Relaxed structures: Fm-3m SrF2(111) on F-43m BeS(111)B

3 cells of SrF2(111) on 4 of BeS(111)B, with [11-2] along [10-1]; the film is strained by −2.7% and −2.7% in the plane and +2.6% along its normal. The learned potential PET-MAD placed the film on the substrate, for up to three pairs of terminations. DFT then relaxed up to 6 Å on each side of the interface, with the rest of the substrate held and the rest of the film rigid, and the same atoms of each slab alone.

The interface (32 Be, 36 F, 32 S and 18 Sr atoms), relaxed in r2SCAN+rVV10:
118
Lattice="6.8798 0 0 -3.4399 5.9581 0 0 0 56" pbc="T T F"
Be 1.721 1.104 7.379
Be 0.097 3.919 7.378
Be 3.347 3.92 7.379
S -0.061 1.952 7.464
S 3.503 1.951 7.463
S -1.717 4.966 7.484
S 1.722 5.04 7.463
Be -0.001 1.982 9.566
Be 3.446 1.982 9.565
Be 1.723 4.965 9.565
Be -1.718 4.963 9.655
S -0.001 0.001 10.299
S 3.446 0 10.299
S 1.723 2.977 10.305
S 5.162 2.973 10.3
Be 0 0 12.398
Be 3.44 0 12.398
Be -1.72 2.979 12.398
Be 1.72 2.979 12.398
S 1.72 0.993 13.1
S 5.16 0.993 13.1
S 0 3.972 13.1
S 3.44 3.972 13.1
Be 1.72 0.993 15.207
Be 5.16 0.993 15.207
Be 0 3.972 15.207
Be 3.44 3.972 15.207
S 0 1.986 15.909
S 3.44 1.986 15.909
S -1.72 4.965 15.909
S 1.72 4.965 15.909
Be 0 1.986 18.015
Be 3.44 1.986 18.015
Be -1.72 4.965 18.015
Be 1.72 4.965 18.015
S 0 0 18.718
S 3.44 0 18.718
S -1.72 2.979 18.718
S 1.72 2.979 18.718
Be 0 0 20.824
Be 3.44 0 20.824
Be -1.72 2.979 20.824
Be 1.72 2.979 20.824
S 1.72 0.993 21.526
S 5.16 0.993 21.526
S 0 3.972 21.526
S 3.44 3.972 21.526
Be 1.72 0.996 23.619
Be 5.157 0.994 23.635
Be 0.004 3.977 23.636
Be 3.437 3.979 23.636
S 0.001 1.986 24.304
S 3.434 1.99 24.305
S -1.718 4.973 24.306
S 1.72 4.972 24.411
Be -0.065 2.027 26.385
Be 3.501 2.031 26.386
Be -1.718 4.898 26.39
Be 1.719 4.979 26.548
S -1.72 2.982 27.136
S 0.054 0.025 27.213
S 3.395 0.044 27.214
S 1.708 2.941 27.204
Be 1.717 1.014 28.073
F 1.714 1.036 29.598
F 1.713 5.029 29.95
F -1.73 3.049 30.152
Sr 4.084 1.045 30.673
Sr 0.538 3.115 30.667
Sr 3.953 4.969 30.684
F -0.473 1.048 31.553
F 2.79 2.953 31.553
F -0.623 5.131 31.555
F 4.04 1.062 33.178
F 0.547 3.079 33.176
F 3.985 5.004 33.181
Sr -0.573 1.065 34.069
Sr 2.852 3.038 34.069
Sr -0.588 5.043 34.068
F 1.71 1.063 34.949
F -1.73 3.049 34.949
F 1.71 5.035 34.949
F -0.582 1.065 36.6
F 2.858 3.051 36.6
F -0.582 5.037 36.6
Sr 1.711 1.065 37.485
Sr -1.728 3.051 37.485
Sr 1.711 5.037 37.485
F 4.004 1.063 38.37
F 0.564 3.049 38.37
F -2.876 5.035 38.37
F 1.711 1.065 40.021
F -1.729 3.051 40.021
F 1.711 5.037 40.021
Sr 4.005 1.065 40.906
Sr 0.565 3.051 40.906
Sr -2.875 5.037 40.906
F -0.583 1.063 41.79
F 2.857 3.049 41.79
F -0.583 5.035 41.79
F 4.005 1.065 43.441
F 0.565 3.051 43.441
F -2.875 5.037 43.441
Sr -0.583 1.065 44.329
Sr 2.857 3.051 44.329
Sr -0.583 5.037 44.329
F 1.711 1.064 45.218
F -1.729 3.05 45.218
F 1.711 5.036 45.218
F -0.58 1.063 46.836
F 2.86 3.049 46.836
F -0.58 5.035 46.836
Sr 1.712 1.062 47.73
Sr -1.727 3.048 47.73
Sr 1.712 5.034 47.73
F 4.006 1.062 48.612
F 0.566 3.048 48.612
F -2.873 5.034 48.612

The strained slab of Fm-3m SrF2(111) alone (36 F and 18 Sr atoms), relaxed in r2SCAN+rVV10:
54
Lattice="6.8798 0 0 -3.4399 5.9581 0 0 0 32" pbc="T T F"
F 1.71 1.076 6.583
F -1.729 3.062 6.583
F 1.71 5.048 6.583
Sr 4.003 1.075 7.464
Sr 0.563 3.061 7.464
Sr -2.877 5.047 7.464
F -0.584 1.074 8.36
F 2.856 3.06 8.36
F -0.584 5.046 8.36
F 4.003 1.075 9.977
F 0.563 3.061 9.977
F -2.877 5.047 9.977
Sr -0.585 1.074 10.866
Sr 2.855 3.06 10.866
Sr -0.585 5.046 10.866
F 1.708 1.074 11.754
F -1.732 3.06 11.754
F 1.708 5.046 11.754
F -0.585 1.076 13.405
F 2.855 3.062 13.405
F -0.585 5.048 13.405
Sr 1.709 1.076 14.29
Sr -1.731 3.062 14.29
Sr 1.709 5.048 14.29
F 4.001 1.074 15.174
F 0.561 3.06 15.174
F -2.879 5.046 15.174
F 1.708 1.076 16.826
F -1.731 3.062 16.826
F 1.708 5.048 16.826
Sr 4.002 1.076 17.71
Sr 0.562 3.062 17.71
Sr -2.878 5.048 17.71
F -0.586 1.074 18.595
F 2.854 3.06 18.595
F -0.586 5.046 18.595
F 4.002 1.076 20.246
F 0.562 3.062 20.246
F -2.878 5.048 20.246
Sr -0.586 1.076 21.134
Sr 2.854 3.062 21.134
Sr -0.586 5.048 21.134
F 1.708 1.075 22.023
F -1.731 3.061 22.023
F 1.708 5.047 22.023
F -0.582 1.074 23.641
F 2.857 3.06 23.641
F -0.582 5.046 23.641
Sr 1.71 1.073 24.535
Sr -1.73 3.059 24.535
Sr 1.71 5.045 24.535
F 4.004 1.073 25.417
F 0.564 3.059 25.417
F -2.876 5.045 25.417

The interface (32 Be, 36 F, 32 S and 18 Sr atoms), relaxed in r2SCAN+rVV10:
118
Lattice="6.8798 0 0 -3.4399 5.9581 0 0 0 57.6" pbc="T T F"
S 3.459 2.033 6.882
Be 3.447 1.997 8.755
Be 0.004 2.036 9.482
Be -1.67 4.938 9.484
Be 1.678 4.935 9.481
S -3.435 5.955 9.696
S 3.445 0.038 9.753
S 1.755 2.959 9.766
S 5.135 2.96 9.765
Be -1.714 2.978 11.915
Be 1.723 2.978 11.916
Be -3.437 5.956 11.934
Be 0.004 5.957 11.91
S 1.722 0.99 12.573
S 5.165 0.99 12.573
S 0.005 3.972 12.584
S 3.444 3.972 12.575
Be 1.72 0.993 14.699
Be 5.16 0.993 14.699
Be 0 3.972 14.699
Be 3.44 3.972 14.699
S 0 1.986 15.401
S 3.44 1.986 15.401
S -1.72 4.965 15.401
S 1.72 4.965 15.401
Be 0 1.986 17.508
Be 3.44 1.986 17.508
Be -1.72 4.965 17.508
Be 1.72 4.965 17.508
S 0 0 18.21
S 3.44 0 18.21
S -1.72 2.979 18.21
S 1.72 2.979 18.21
Be 0 0 20.317
Be 3.44 0 20.317
Be -1.72 2.979 20.317
Be 1.72 2.979 20.317
S 1.72 0.993 21.019
S 5.16 0.993 21.019
S 0 3.972 21.019
S 3.44 3.972 21.019
Be 1.72 0.993 23.125
Be 5.16 0.993 23.125
Be 0 3.972 23.125
Be 3.44 3.972 23.125
S 0 1.986 23.827
S 3.44 1.986 23.827
S -1.72 4.965 23.827
S 1.72 4.965 23.827
Be 0 1.965 25.941
Be 3.442 1.984 25.93
Be -1.735 4.976 25.941
Be 1.74 4.972 25.941
S -1.704 2.99 26.641
S 1.705 2.983 26.64
S 0.005 5.938 26.641
S -3.438 5.957 26.608
Be 3.447 0.424 28.676
Be 2.088 2.758 28.675
Be 4.789 2.769 28.676
Be 3.441 5.955 28.726
S 1.704 0.97 29.491
S 5.186 0.987 29.492
S 3.431 3.994 29.493
F -0.018 3.974 31.719
F 6.862 0.002 31.959
F 3.421 1.988 32.001
Sr 2.277 0.003 32.763
Sr 5.712 1.99 32.763
Sr 2.275 3.972 32.763
F 1.11 2.008 33.649
F -2.286 3.979 33.649
F 1.12 5.935 33.649
F 2.272 0.008 35.265
F 5.709 1.984 35.265
F 2.28 3.973 35.265
Sr 4.567 0.001 36.16
Sr 1.126 1.989 36.16
Sr 4.568 3.975 36.16
F 6.86 0.002 37.036
F 3.42 1.988 37.036
F -0.02 3.974 37.036
F 4.568 0.004 38.688
F 1.128 1.99 38.688
F 4.568 3.976 38.688
Sr 6.861 0.004 39.572
Sr 3.421 1.99 39.572
Sr -0.019 3.976 39.572
F 2.274 0.002 40.457
F 5.713 1.988 40.457
F 2.274 3.974 40.457
F 6.861 0.004 42.108
F 3.421 1.99 42.108
F -0.019 3.976 42.108
Sr 2.275 0.004 42.993
Sr 5.715 1.99 42.993
Sr 2.275 3.976 42.993
F 4.567 0.002 43.878
F 1.127 1.988 43.878
F 4.567 3.974 43.878
F 2.274 0.004 45.529
F 5.714 1.99 45.529
F 2.275 3.976 45.529
Sr 4.567 0.004 46.416
Sr 1.127 1.99 46.416
Sr 4.567 3.976 46.416
F 6.861 0.003 47.305
F 3.421 1.989 47.305
F -0.019 3.975 47.305
F 4.57 0.002 48.923
F 1.13 1.988 48.923
F 4.57 3.974 48.923
Sr 6.862 0.001 49.817
Sr 3.422 1.987 49.817
Sr -0.018 3.973 49.817
F 2.276 0.001 50.7
F 5.716 1.987 50.7
F 2.276 3.973 50.7
